Relaxed crystal structures

Rb4BeP2 (R-3m), relaxed in r2SCAN+rVV10:
{"group": "R-3m", "cell": {"a": 5.773, "c": 25.749}, "sites": [["Rb", "6c", 0, 0, 0.2085], ["Rb", "6c", 0, 0, 0.3721], ["Be", "3a", 0, 0, 0], ["P", "6c", 0, 0, 0.0771]]}

MgBeSn2P4 (I-4), relaxed in r2SCAN+rVV10:
{"group": "I-4", "cell": {"a": 5.594, "c": 11.313}, "sites": [["Mg", "2a", 0, 0, 0], ["Be", "2c", 0, 0.5, 0.25], ["Sn", "2b", 0, 0, 0.5], ["Sn", "2d", 0, 0.5, 0.75], ["P", "8g", 0.2244, 0.274, 0.1347]]}

Li2Ca3Zn2P4 (P-3m1), relaxed in r2SCAN+rVV10:
{"group": "P-3m1", "cell": {"a": 4.118, "c": 14.168}, "sites": [["Li", "2d", "1/3", "2/3", 0.1318], ["Ca", "1a", 0, 0, 0], ["Ca", "2c", 0, 0, 0.2654], ["Zn", "2d", "1/3", "2/3", 0.5639], ["P", "2d", "1/3", "2/3", 0.388], ["P", "2d", "1/3", "2/3", 0.8679]]}

Li2Ca3Zn2P4 (C2/m), relaxed in r2SCAN+rVV10:
{"group": "C2/m", "cell": {"a": 15.844, "b": 4.087, "c": 6.673, "beta": 90.49}, "sites": [["Ca", "2a", 0, 0, 0], ["Ca", "4i", 0.8157, 0, 0.3382], ["Zn", "4i", 0.329, 0, -0.0067], ["Li", "4i", 0.423, 0, 0.6324], ["P", "4i", 0.1824, 0, 0.2133], ["P", "4i", 0.4294, 0, 0.2557]]}

ZnSnP2 (I-42d), relaxed in r2SCAN+rVV10:
{"group": "I-42d", "cell": {"a": 5.629, "c": 11.289}, "sites": [["Zn", "4a", 0, 0, 0], ["Sn", "4b", 0, 0, 0.5], ["P", "8d", 0.2276, 0.25, 0.125]]}
